Relaxed structures: F-43m BP(110) on Fd-3m Si(111)

6 cells of BP(110) on 7 of Si(111), with [1-10] along [1-21]; the film is strained by +3.9% and −1.0% in the plane and +0.1% along its normal. The learned potential PET-MAD placed the film on the substrate, for up to three pairs of terminations. DFT then relaxed up to 6 Å on each side of the interface, with the rest of the substrate held and the rest of the film rigid, and the same atoms of each slab alone.

The interface (84 B, 7 H, 84 P and 112 Si atoms), relaxed in r2SCAN+rVV10:
287
Lattice="0 6.6516 0 -13.441 -3.3258 0 0 0 60.48" pbc="T T F"
H -13.43 -3.32 6.656
H -11.509 0.006 6.656
H -7.669 0.006 6.656
H -3.829 0.006 6.656
H -9.589 3.332 6.656
H -5.749 3.332 6.656
H -1.909 3.332 6.656
Si -13.432 -3.322 8.15
Si -11.512 0.004 8.15
Si -7.672 0.004 8.15
Si -3.832 0.004 8.15
Si -9.592 3.33 8.15
Si -5.752 3.33 8.15
Si -1.911 3.33 8.15
Si -11.513 -2.215 8.906
Si -13.433 1.111 8.906
Si -9.593 1.111 8.906
Si -5.753 1.111 8.906
Si -1.913 1.111 8.906
Si -7.673 4.437 8.906
Si -3.833 4.437 8.906
Si -11.512 -2.214 11.255
Si -13.432 1.112 11.255
Si -9.591 1.112 11.255
Si -5.751 1.112 11.255
Si -1.911 1.112 11.255
Si -7.671 4.438 11.255
Si -3.831 4.438 11.255
Si -13.431 -1.106 12.034
Si -9.591 -1.106 12.034
Si -5.751 -1.106 12.034
Si -11.511 2.22 12.034
Si -7.671 2.22 12.034
Si -3.831 2.22 12.034
Si -1.911 5.546 12.034
Si -9.601 -1.109 14.381
Si -5.76 -1.109 14.381
Si -11.521 2.217 14.381
Si -7.681 2.217 14.381
Si -3.84 2.217 14.381
Si 0 2.217 14.381
Si -1.92 5.543 14.381
Si -11.521 0 15.165
Si -7.681 0 15.165
Si -3.84 0 15.165
Si 0 0 15.165
Si -9.601 3.326 15.165
Si -5.76 3.326 15.165
Si -1.92 3.326 15.165
Si -11.521 0 17.517
Si -7.681 0 17.517
Si -3.84 0 17.517
Si 0 0 17.517
Si -9.601 3.326 17.517
Si -5.76 3.326 17.517
Si -1.92 3.326 17.517
Si -11.521 -2.217 18.301
Si -9.601 1.109 18.301
Si -5.76 1.109 18.301
Si -1.92 1.109 18.301
Si -7.681 4.434 18.301
Si -3.84 4.434 18.301
Si 0 4.434 18.301
Si -11.521 -2.217 20.653
Si -9.601 1.109 20.653
Si -5.76 1.109 20.653
Si -1.92 1.109 20.653
Si -7.681 4.434 20.653
Si -3.84 4.434 20.653
Si 0 4.434 20.653
Si -9.601 -1.109 21.436
Si -5.76 -1.109 21.436
Si -11.521 2.217 21.436
Si -7.681 2.217 21.436
Si -3.84 2.217 21.436
Si 0 2.217 21.436
Si -1.92 5.543 21.436
Si -9.601 -1.109 23.788
Si -5.76 -1.109 23.788
Si -11.521 2.217 23.788
Si -7.681 2.217 23.788
Si -3.84 2.217 23.788
Si 0 2.217 23.788
Si -1.92 5.543 23.788
Si -11.521 0 24.572
Si -7.681 0 24.572
Si -3.84 0 24.572
Si 0 0 24.572
Si -9.601 3.326 24.572
Si -5.76 3.326 24.572
Si -1.92 3.326 24.572
Si -11.545 -0.024 26.946
Si -7.696 -0.034 26.923
Si -3.809 0.013 26.889
Si -0.001 0.025 26.944
Si -5.793 3.331 26.901
Si -1.925 3.282 26.918
Si -9.595 3.356 26.957
Si -9.616 1.117 27.645
Si -5.754 1.095 27.588
Si -3.852 4.435 27.565
Si -0.038 4.452 27.656
Si -11.522 -2.234 27.838
Si -1.93 1.085 27.82
Si -7.656 4.427 27.831
Si -5.767 1.054 29.893
Si -3.78 4.458 29.857
Si -9.591 1.097 29.957
Si -0.053 4.456 29.975
Si -11.552 -2.329 30.279
Si -2.026 0.978 30.27
Si -7.597 4.349 30.278
Si -3.97 2.282 30.673
Si -9.573 -1.071 30.835
Si -0.104 2.264 30.772
Si -5.577 -1.055 30.852
Si -7.611 2.01 30.885
Si -11.515 1.994 30.989
Si -1.984 5.354 31.081
P -4.378 -0.379 32.871
P -13.217 -0.311 32.919
P -8.868 -0.318 32.917
B -12.156 1.452 32.898
B -7.849 1.453 32.851
P -13.367 3.035 32.938
P -4.22 3.058 32.858
B -3.082 4.765 32.859
B -3.394 1.327 33.036
P -8.991 3.085 32.952
B -12.387 -2.009 33.316
B -7.943 4.67 33.25
P -6.611 1.376 34.393
B -5.483 3.025 34.444
B -9.994 -0.285 34.537
B -5.502 -0.298 34.482
P -2.105 1.329 34.475
P -11.085 1.38 34.514
B -1.027 3.017 34.483
P -6.561 4.681 34.509
P -2.086 4.706 34.504
P -11.028 -1.972 34.598
B -9.992 3.029 34.612
B -1.001 6.356 34.571
P -13.331 -0.299 36.109
P -8.815 -0.287 36.102
P -4.356 -0.295 36.085
B -12.219 1.361 36.115
B -7.698 1.369 36.073
B -3.25 1.364 36.092
P -13.317 3.028 36.145
P -8.819 3.017 36.138
P -4.353 3.022 36.072
B -7.726 4.685 36.126
B -3.247 4.687 36.09
B -12.232 -1.955 36.16
P -11.06 -1.958 37.726
B -9.955 -0.293 37.711
B -5.477 -0.298 37.704
P -11.074 1.36 37.711
P -6.584 1.362 37.695
P -2.118 1.363 37.707
B -9.96 3.021 37.727
B -5.479 3.025 37.698
B -1.018 3.029 37.713
P -6.582 4.69 37.715
P -2.124 4.689 37.709
B -1.013 6.35 37.728
B -12.205 -1.962 39.315
P -13.311 -0.299 39.314
P -8.831 -0.299 39.314
P -4.351 -0.299 39.314
B -12.205 1.364 39.315
B -7.725 1.364 39.315
B -3.244 1.364 39.315
P -13.311 3.027 39.314
P -8.831 3.027 39.314
P -4.351 3.027 39.314
B -7.725 4.689 39.315
B -3.244 4.689 39.315
P -11.071 -1.962 40.916
B -9.965 -0.299 40.916
B -5.485 -0.299 40.916
P -11.071 1.364 40.916
P -6.591 1.364 40.916
P -2.11 1.364 40.916
B -9.965 3.027 40.916
B -5.485 3.027 40.916
B -1.004 3.027 40.916
P -6.591 4.689 40.916
P -2.11 4.689 40.916
B -1.004 6.352 40.916
B -12.205 -1.962 42.518
P -13.311 -0.299 42.517
P -8.831 -0.299 42.517
P -4.351 -0.299 42.517
B -12.205 1.364 42.518
B -7.725 1.364 42.518
B -3.244 1.364 42.518
P -13.311 3.027 42.517
P -8.831 3.027 42.517
P -4.351 3.027 42.517
B -7.725 4.689 42.518
B -3.244 4.689 42.518
P -11.071 -1.962 44.119
B -9.965 -0.299 44.119
B -5.485 -0.299 44.119
P -11.071 1.364 44.119
P -6.591 1.364 44.119
P -2.11 1.364 44.119
B -9.965 3.027 44.119
B -5.485 3.027 44.119
B -1.004 3.027 44.119
P -6.591 4.689 44.119
P -2.11 4.689 44.119
B -1.004 6.352 44.119
B -12.205 -1.962 45.721
P -13.311 -0.299 45.721
P -8.831 -0.299 45.721
P -4.351 -0.299 45.721
B -12.205 1.364 45.721
B -7.725 1.364 45.721
B -3.244 1.364 45.721
P -13.311 3.027 45.721
P -8.831 3.027 45.721
P -4.351 3.027 45.721
B -7.725 4.689 45.721
B -3.244 4.689 45.721
P -11.071 -1.962 47.322
B -9.965 -0.299 47.323
B -5.485 -0.299 47.323
P -11.071 1.364 47.322
P -6.591 1.364 47.322
P -2.11 1.364 47.322
B -9.965 3.027 47.323
B -5.485 3.027 47.323
B -1.004 3.027 47.323
P -6.591 4.689 47.322
P -2.11 4.689 47.322
B -1.004 6.352 47.323
B -12.205 -1.962 48.924
P -13.311 -0.299 48.924
P -8.831 -0.299 48.924
P -4.351 -0.299 48.924
B -12.205 1.364 48.924
B -7.725 1.364 48.924
B -3.244 1.364 48.924
P -13.311 3.027 48.924
P -8.831 3.027 48.924
P -4.351 3.027 48.924
B -7.725 4.689 48.924
B -3.244 4.689 48.924
P -11.074 -1.961 50.528
B -9.969 -0.299 50.518
B -5.488 -0.299 50.518
P -11.074 1.364 50.528
P -6.594 1.365 50.528
P -2.113 1.365 50.528
B -9.969 3.027 50.518
B -5.488 3.027 50.518
B -1.008 3.027 50.518
P -6.594 4.69 50.528
P -2.113 4.69 50.528
B -1.008 6.353 50.518
B -12.199 -1.962 52.148
P -13.28 -0.298 52.128
P -8.799 -0.298 52.128
P -4.319 -0.298 52.128
B -12.199 1.364 52.148
B -7.719 1.364 52.148
B -3.239 1.364 52.148
P -13.28 3.028 52.128
P -8.799 3.028 52.128
P -4.319 3.028 52.128
B -7.719 4.69 52.148
B -3.239 4.69 52.148
B -10.192 -0.296 53.407
B -5.712 -0.296 53.407
B -1.231 -0.296 53.407
B -10.192 3.03 53.407
B -5.712 3.03 53.407
B -1.231 3.03 53.407
P -11.112 -1.961 53.856
P -11.112 1.365 53.856
P -6.632 1.365 53.856
P -2.151 1.365 53.856
P -6.632 4.691 53.856
P -2.151 4.691 53.856

The strained slab of F-43m BP(110) alone (84 B and 84 P atoms), relaxed in r2SCAN+rVV10:
168
Lattice="0 6.6516 0 -13.441 -3.3258 0 0 0 34.56" pbc="T T F"
P -13.386 -0.311 6.736
P -8.905 -0.312 6.737
P -4.425 -0.311 6.737
P -13.385 3.016 6.737
P -8.904 3.013 6.738
P -4.425 3.015 6.736
B -12.463 -1.973 7.197
B -7.985 -1.975 7.198
B -12.466 1.352 7.198
B -7.984 1.351 7.199
B -3.505 1.352 7.197
B -3.505 4.678 7.197
P -11.058 -1.974 8.464
B -9.981 -0.31 8.455
B -5.501 -0.313 8.456
P -11.06 1.352 8.465
P -6.578 1.351 8.466
P -2.099 1.353 8.465
B -9.98 3.014 8.456
B -5.499 3.014 8.456
B -1.02 3.016 8.456
P -6.579 4.676 8.465
P -2.1 4.678 8.466
B -1.022 6.341 8.454
B -12.225 -1.976 10.079
P -13.329 -0.311 10.064
P -8.85 -0.313 10.064
P -4.37 -0.31 10.064
B -12.225 1.352 10.08
B -7.746 1.35 10.079
B -3.264 1.352 10.081
P -13.332 3.014 10.062
P -8.848 3.015 10.063
P -4.368 3.015 10.064
B -7.743 4.677 10.081
B -3.266 4.679 10.081
P -11.084 -1.976 11.674
B -9.977 -0.313 11.673
B -5.498 -0.31 11.673
P -11.084 1.351 11.674
P -6.604 1.352 11.674
P -2.123 1.352 11.675
B -9.977 3.014 11.672
B -5.497 3.014 11.673
B -1.016 3.014 11.672
P -6.602 4.677 11.676
P -2.123 4.676 11.675
B -1.017 6.34 11.673
B -12.222 -1.975 13.276
P -13.328 -0.312 13.275
P -8.847 -0.312 13.275
P -4.367 -0.312 13.275
B -12.222 1.351 13.276
B -7.741 1.351 13.276
B -3.261 1.351 13.276
P -13.328 3.014 13.275
P -8.847 3.014 13.275
P -4.367 3.014 13.275
B -7.741 4.677 13.276
B -3.261 4.677 13.276
P -11.088 -1.975 14.877
B -9.981 -0.312 14.877
B -5.501 -0.312 14.877
P -11.088 1.351 14.877
P -6.607 1.351 14.877
P -2.127 1.351 14.877
B -9.981 3.014 14.877
B -5.501 3.014 14.877
B -1.021 3.014 14.877
P -6.607 4.677 14.877
P -2.127 4.677 14.877
B -1.021 6.34 14.877
B -12.222 -1.975 16.479
P -13.328 -0.312 16.479
P -8.847 -0.312 16.479
P -4.367 -0.312 16.479
B -12.222 1.351 16.479
B -7.741 1.351 16.479
B -3.261 1.351 16.479
P -13.328 3.014 16.479
P -8.847 3.014 16.479
P -4.367 3.014 16.479
B -7.741 4.677 16.479
B -3.261 4.677 16.479
P -11.088 -1.975 18.08
B -9.981 -0.312 18.081
B -5.501 -0.312 18.081
P -11.088 1.351 18.08
P -6.607 1.351 18.08
P -2.127 1.351 18.08
B -9.981 3.014 18.081
B -5.501 3.014 18.081
B -1.021 3.014 18.081
P -6.607 4.677 18.08
P -2.127 4.677 18.08
B -1.021 6.34 18.081
B -12.222 -1.975 19.682
P -13.328 -0.312 19.682
P -8.847 -0.312 19.682
P -4.367 -0.312 19.682
B -12.222 1.351 19.682
B -7.741 1.351 19.682
B -3.261 1.351 19.682
P -13.328 3.014 19.682
P -8.847 3.014 19.682
P -4.367 3.014 19.682
B -7.741 4.677 19.682
B -3.261 4.677 19.682
P -11.088 -1.975 21.283
B -9.981 -0.312 21.284
B -5.501 -0.312 21.284
P -11.088 1.351 21.283
P -6.607 1.351 21.283
P -2.127 1.351 21.283
B -9.981 3.014 21.284
B -5.501 3.014 21.284
B -1.021 3.014 21.284
P -6.607 4.677 21.283
P -2.127 4.677 21.283
B -1.021 6.34 21.284
B -12.222 -1.975 22.886
P -13.328 -0.312 22.885
P -8.847 -0.312 22.885
P -4.367 -0.312 22.885
B -12.222 1.351 22.886
B -7.741 1.351 22.886
B -3.261 1.351 22.886
P -13.328 3.014 22.885
P -8.847 3.014 22.885
P -4.367 3.014 22.885
B -7.741 4.677 22.886
B -3.261 4.677 22.886
P -11.09 -1.974 24.489
B -9.985 -0.312 24.479
B -5.505 -0.312 24.479
P -11.09 1.352 24.489
P -6.61 1.352 24.489
P -2.13 1.352 24.489
B -9.985 3.014 24.479
B -5.505 3.014 24.479
B -1.024 3.014 24.479
P -6.61 4.677 24.489
P -2.13 4.677 24.489
B -1.024 6.34 24.479
B -12.216 -1.975 26.109
P -13.296 -0.311 26.089
P -8.816 -0.311 26.089
P -4.335 -0.311 26.089
B -12.216 1.351 26.109
B -7.735 1.351 26.109
B -3.255 1.351 26.109
P -13.296 3.015 26.089
P -8.816 3.015 26.089
P -4.335 3.015 26.089
B -7.735 4.677 26.109
B -3.255 4.677 26.109
B -10.208 -0.309 27.368
B -5.728 -0.309 27.368
B -1.248 -0.309 27.368
B -10.208 3.017 27.368
B -5.728 3.017 27.368
B -1.248 3.017 27.368
P -11.129 -1.974 27.817
P -11.129 1.352 27.817
P -6.648 1.352 27.817
P -2.168 1.352 27.817
P -6.648 4.678 27.817
P -2.168 4.678 27.817
